Relaxed crystal structures

Hg3Ga4Se9 (C2), relaxed in r2SCAN+rVV10:
{"group": "C2", "cell": {"a": 12.602, "b": 5.681, "c": 12.04, "beta": 108.41}, "sites": [["Hg", "2a", 0, 0, 0], ["Hg", "4c", -0.0102, -0.0354, 0.3102], ["Ga", "4c", 0.329, -0.0297, 0.1096], ["Ga", "4c", 0.3287, -0.0051, 0.4421], ["Se", "4c", 0.0109, 0.2993, 0.1724], ["Se", "4c", 0.3037, 0.2234, 0.266], ["Se", "4c", 0.678, 0.2093, 0.3873], ["Se", "4c", 0.6739, 0.2019, 0.0619], ["Se", "2b", 0, 0.2619, 0.5]]}

GaOSe (P21), relaxed in r2SCAN+rVV10:
{"group": "P2_1", "cell": {"a": 5.559, "b": 5.068, "c": 8.867, "beta": 94.18}, "sites": [["Ga", "2a", 0.9372, 0.3106, 0.1054], ["Ga", "2a", 0.5901, 0.78, 0.0898], ["O", "2a", 0.8417, 0.614, -0.0088], ["O", "2a", 0.6527, 0.1279, 0.0411], ["Se", "2a", 1.0038, 0.4725, 0.3502], ["Se", "2a", 0.5882, 0.6238, 0.3383]]}

Hg3Ga4Se9 (C2), relaxed in r2SCAN+rVV10:
{"group": "C2", "cell": {"a": 12.984, "b": 5.659, "c": 12.023, "beta": 111.66}, "sites": [["Hg", "2a", 0, 0, 0], ["Ga", "4c", -0.008, -0.0208, 0.3242], ["Ga", "4c", 0.33, -0.0109, 0.1083], ["Hg", "4c", 0.3204, 0.0241, 0.446], ["Se", "4c", 0.004, 0.2754, 0.1819], ["Se", "4c", 0.3186, 0.2671, 0.2573], ["Se", "4c", 0.6503, 0.2361, 0.3541], ["Se", "4c", 0.6764, 0.2151, 0.0664], ["Se", "2b", 0, 0.2083, 0.5]]}

Hg3Ga4Se9 (P1), relaxed in r2SCAN+rVV10:
{"group": "P1", "cell": {"a": 6.815, "b": 5.77, "c": 12.048, "alpha": 90.4, "beta": 103.87, "gamma": 65.11}, "sites": [["Hg", "1a", 0.667, 0.667, 0.111], ["Hg", "1a", 0.3326, 0.3477, 0.5542], ["Hg", "1a", 0.3286, 0.2992, 0.9165], ["Ga", "1a", 0.3419, 0.3638, 0.2337], ["Ga", "1a", 0.0012, 0.0211, 0.3372], ["Ga", "1a", -0.0159, 0.0352, 0.6614], ["Ga", "1a", 0.6649, 0.7078, 0.7749], ["Se", "1a", 0.0393, 0.2326, 0.1768], ["Se", "1a", 0.6679, 0.9538, 0.2943], ["Se", "1a", 0.3491, 0.6326, 0.389], ["Se", "1a", 0.9583, 0.2878, 0.4959], ["Se", "1a", 0.6881, 0.8955, 0.6028], ["Se", "1a", 0.3239, 0.6408, 0.7321], ["Se", "1a", 0.9488, 0.2675, 0.8279], ["Se", "1a", 0.7153, 0.9187, 0.9423], ["Se", "1a", 0.2865, 0.6304, 0.067]]}
